Relaxed surfaces of LiMn3O6 (C2/c)

Miller indices refer to the conventional cell with roughly a = 18.3 Å, b = 8.2 Å, c = 5.8 Å, beta = 108.4°. A slab's termination, or an adsorbate's site, needn't be the most stable one. Unless it was free, the lattice is the bulk crystal's, which may come from another functional.

A (010) slab (12 Li, 36 Mn and 72 O atoms, net moment 0.1 μB), relaxed in r2SCAN with the first 40 atoms held:
120
Lattice="5.7691 0 0 -0.0503 17.3688 0 0 0 25.6474" pbc="T T F"
O 4.489 1.376 11.21
O 4.115 15.993 11.21
O 4.222 4.564 11.317
O 4.22 7.085 11.284
O 4.383 10.284 11.284
O 4.382 12.805 11.317
Mn 0 0 11.392
Mn 2.885 0 11.392
Mn 2.763 5.862 11.382
Mn 5.647 5.862 11.402
Mn 0.072 11.507 11.382
Mn 2.956 11.507 11.402
O 1.337 4.564 11.467
O 1.335 7.085 11.501
O 1.499 10.284 11.501
O 1.497 12.805 11.467
O 1.604 1.376 11.574
O 1.23 15.993 11.574
Li 4.4 2.86 12.417
Li 4.203 14.509 12.417
O 0.203 0.069 13.35
O 2.623 5.826 13.305
O 5.746 5.934 13.266
O 2.857 11.435 13.266
O 0.212 11.543 13.305
O 2.631 17.3 13.35
Mn 1.547 1.394 13.448
Mn 1.43 4.342 13.427
Mn 1.313 7.29 13.406
Mn 1.522 10.079 13.406
Mn 1.405 13.027 13.427
Mn 1.288 15.975 13.448
O 0.237 2.859 13.55
O 2.656 8.615 13.505
O 0.178 8.754 13.505
O 2.598 14.51 13.55
O 2.882 2.75 13.588
O 5.721 14.619 13.588
Li 4.228 5.825 14.437
Li 4.375 11.544 14.437
O 1.358 1.778 7.16
O 1.351 7.487 7.248
O 1.473 15.595 7.159
Mn 2.785 2.924 7.329
O 1.386 4.154 7.289
Mn 2.782 8.688 7.347
O 1.364 9.886 7.268
O 1.446 13.219 7.287
Mn 0.047 14.45 7.325
O 4.335 1.696 7.474
Mn 0.068 2.928 7.465
O 4.312 4.211 7.535
O 4.307 7.44 7.508
Mn 0.045 8.684 7.512
O 4.306 9.944 7.51
O 4.289 13.163 7.535
Mn 2.763 14.444 7.465
O 4.265 15.676 7.473
Li 1.333 5.819 8.171
Li 1.449 11.555 8.175
Mn 4.33 1.423 9.324
O 5.603 2.947 9.299
O 5.571 8.664 9.32
O 2.996 14.426 9.299
Mn 4.27 15.951 9.323
O 3.089 0.038 9.436
O 3.096 2.909 9.432
Mn 4.256 4.345 9.355
Mn 4.24 7.279 9.374
O 3.089 8.707 9.437
Mn 4.307 10.1 9.361
Mn 4.35 13.03 9.355
O 5.505 14.462 9.432
O 5.511 17.331 9.435
O 2.968 5.817 9.469
O 5.529 5.814 9.488
O 3.062 11.549 9.485
O 5.624 11.573 9.469
Li 1.464 2.902 10.424
Li 1.369 14.468 10.418
O 1.387 7.395 15.318
O 1.447 9.978 15.319
O 1.507 1.608 15.386
O 4.401 1.641 15.427
Mn 3.013 2.849 15.438
O 1.51 4.15 15.358
O 4.39 4.114 15.407
O 4.304 7.456 15.377
O 4.298 9.915 15.377
O 1.329 13.219 15.375
O 4.224 13.261 15.397
Mn 5.634 14.491 15.448
O 1.337 15.74 15.396
Mn 0.042 2.87 15.454
Mn 2.894 8.659 15.455
Mn 5.709 8.706 15.455
Mn 2.775 14.474 15.453
O 4.215 15.771 15.524
Li 1.45 5.735 16.739
Li 1.386 11.544 16.763
O 5.674 2.79 17.35
O 3.035 8.679 17.293
O 5.569 8.694 17.293
O 2.951 14.577 17.334
Mn 4.248 16.028 17.329
Li 1.505 1.428 17.409
O 3.081 2.788 17.38
O 5.515 14.573 17.354
Li 1.361 16.064 17.432
Mn 4.358 1.354 17.485
Mn 4.356 4.38 17.548
Mn 4.328 7.156 17.525
Mn 4.277 10.193 17.523
Mn 4.249 12.971 17.549
O 3.124 5.746 17.642
O 5.481 11.619 17.641
O 5.555 5.769 17.663
O 3.049 11.596 17.665
O 3.013 17.321 17.673
O 5.532 17.289 17.654

A (310) slab (12 Li, 36 Mn and 72 O atoms, net moment 2.3 μB), relaxed in r2SCAN with the first 43 atoms held:
120
Lattice="5.7691 0 0 2.8594 14.9838 0 0 0 28.4028" pbc="T T F"
Mn 1.43 7.492 11.827
Mn 4.197 12.535 11.796
Mn 4.431 2.449 11.858
Li 4.4 5.81 12.449
Li 7.113 10.845 12.392
O 3.088 1.762 12.995
O 4.489 3.966 12.959
O 5.507 11.768 13.048
O 2.862 11.863 12.982
O 5.566 1.681 13.108
O 6.006 6.732 13.106
O 7.291 8.961 13.143
O 4.22 13.968 13.068
O 1.604 4.263 13.17
O 2.882 6.701 13.218
O 4.407 9.083 13.23
O 7.105 14.145 13.193
Mn 4.222 0.833 14.13
Mn 2.763 13.34 14.121
Mn 5.647 13.356 14.133
Mn 2.885 3.317 14.186
Mn 5.769 3.317 14.186
Mn 1.547 5.8 14.241
Mn 2.981 8.262 14.239
Mn 4.314 10.809 14.186
Mn 5.866 8.278 14.25
O 4.222 12.534 15.142
O 4.165 2.371 15.201
O 1.524 7.472 15.178
O 7.106 12.656 15.228
O 5.746 14.917 15.154
O 5.972 4.952 15.264
O 4.409 7.649 15.304
O 3.121 9.849 15.324
O 8.392 14.886 15.265
O 1.28 2.668 15.413
O 2.681 4.872 15.377
O 5.767 9.755 15.39
Li 1.369 0.824 15.922
Li 7.285 10.773 15.979
Mn 1.338 4.184 16.514
Mn 7.199 14.126 16.545
Mn 4.431 9.083 16.576
Mn 7.165 10.821 7.255
Li 1.469 4.153 7.989
O 4.372 2.539 8.544
O 2.725 10.015 8.474
O 5.861 10.021 8.496
O 4.307 12.422 8.532
O 7.162 12.354 8.519
O 0.093 0.035 8.596
O 2.872 0.024 8.616
O 1.497 2.399 8.567
O 2.986 5.038 8.615
O 5.713 5.044 8.602
O 4.345 7.387 8.64
O 1.447 7.486 8.571
Mn 4.331 14.239 9.431
Mn 2.904 1.657 9.471
Mn 5.848 1.654 9.46
Mn 4.358 4.156 9.502
Mn 2.954 6.628 9.469
Mn 5.738 6.616 9.47
Mn 7.199 9.132 9.49
Mn 2.858 11.639 9.49
Mn 5.7 11.63 9.532
Li 7.208 14.212 9.708
O 1.478 0.826 10.458
O 4.349 5.84 10.528
O 7.163 10.788 10.493
O 4.38 1.031 10.597
O 5.668 3.222 10.636
O 4.26 10.992 10.646
O 2.997 13.213 10.577
O 5.553 13.161 10.621
O 3.131 3.225 10.655
O 1.463 6.042 10.696
O 2.693 8.247 10.669
O 5.951 8.239 10.691
Li 1.514 4.131 11.236
Li 4.312 9.124 11.234
Li 4.265 2.441 17.125
Li 4.353 12.489 17.195
O 2.653 3.417 17.726
O 4.474 10.608 17.651
O 4.354 0.594 17.756
O 5.853 3.438 17.756
O 1.392 5.631 17.823
O 3.106 8.389 17.762
O 5.647 8.364 17.815
O 5.951 13.378 17.785
O 1.441 0.788 17.879
O 4.305 5.795 17.938
O 7.243 10.827 17.941
O 2.759 13.314 17.886
Mn 1.42 2.421 18.903
Mn 2.838 4.949 18.853
Mn 5.723 4.956 18.89
Mn 4.314 7.474 18.856
Li 7.189 7.481 18.937
Mn 2.924 10.038 18.921
Mn 5.774 9.994 18.901
Mn 5.727 14.966 18.932
Mn 7.216 12.491 18.957
Mn 2.923 14.945 18.956
O 2.785 1.622 19.787
O 5.857 1.601 19.811
O 1.392 4.115 19.842
O 4.337 9.152 19.848
O 4.338 14.27 19.828
O 2.959 6.619 19.892
O 5.651 6.571 19.91
O 5.803 11.564 19.885
O 7.189 14.146 19.884
O 4.276 4.277 19.966
O 7.069 9.208 19.979
O 2.665 11.608 20.074
Li 4.321 2.433 20.322
Mn 4.28 5.884 21.206
Mn 7.069 10.766 21.169

A (100) slab (8 Li, 24 Mn and 48 O atoms), relaxed in r2SCAN with the first 42 atoms held:
80
Lattice="5.7691 0 0 0 8.1403 0 0 0 31.7873" pbc="T T F"
Mn 4.339 2.035 11.551
Mn 1.455 6.105 11.551
O 4.432 3.995 11.773
O 1.547 4.145 11.773
Li 1.541 1.025 13.034
O 3.146 2.157 13.035
O 0.262 5.983 13.035
Li 4.425 7.115 13.034
O 0.023 2.196 13.144
Mn 0.122 4.06 13.071
Mn 3.006 4.08 13.071
O 2.907 5.944 13.144
O 4.434 3.962 14.294
O 1.549 4.179 14.294
O 4.514 0.182 14.518
Mn 4.456 2.056 14.5
Mn 1.572 6.084 14.5
O 1.629 7.958 14.518
O 3.113 1.958 15.824
O 0.228 6.183 15.824
Mn 0.025 0 15.894
Mn 2.91 0 15.894
O 5.591 1.958 15.963
O 2.707 6.183 15.963
O 4.19 0.182 17.27
Mn 4.248 2.056 17.288
Mn 1.363 6.084 17.288
O 1.306 7.958 17.27
O 4.27 3.962 17.494
O 1.386 4.179 17.494
O 2.912 2.196 18.644
O 0.027 5.944 18.644
Mn 2.813 4.06 18.716
Mn 5.698 4.08 18.716
Li 1.394 1.025 18.753
O 5.558 2.157 18.753
O 2.673 5.983 18.753
Li 4.279 7.115 18.753
O 4.272 3.995 20.015
O 1.387 4.145 20.015
Mn 4.365 2.035 20.236
Mn 1.48 6.105 20.236
O 5.407 2.343 7.169
O 0.316 5.756 7.225
Mn 5.765 4.031 7.618
Mn 4.255 2.02 8.556
Mn 1.475 5.994 8.588
O 4.336 3.888 8.669
O 1.414 4.144 8.661
O 4.325 0.02 8.874
O 1.425 7.95 8.886
O 2.943 1.817 10.002
Li 1.449 2.961 10.119
Li 4.316 5.069 10.149
Mn 2.876 8.106 10.063
Mn 5.748 8.114 10.134
O 5.68 1.817 10.235
O 2.725 6.174 10.173
O 0.107 6.197 10.339
O 4.303 0.068 11.393
O 1.463 7.984 11.436
O 4.402 0.068 20.394
O 1.472 7.984 20.352
O 2.828 6.197 21.448
O 3.024 1.817 21.553
Li 4.388 5.069 21.638
O 0.21 6.174 21.615
Li 1.486 2.961 21.668
Mn 0.059 8.106 21.724
Mn 2.956 8.114 21.654
O 5.761 1.817 21.785
O 4.38 0.02 22.913
O 1.51 7.95 22.902
O 4.369 3.888 23.118
O 1.522 4.144 23.126
Mn 4.449 2.02 23.232
Mn 1.461 5.994 23.199
Mn 2.941 4.032 24.169
O 3.299 2.345 24.619
O 2.62 5.757 24.562
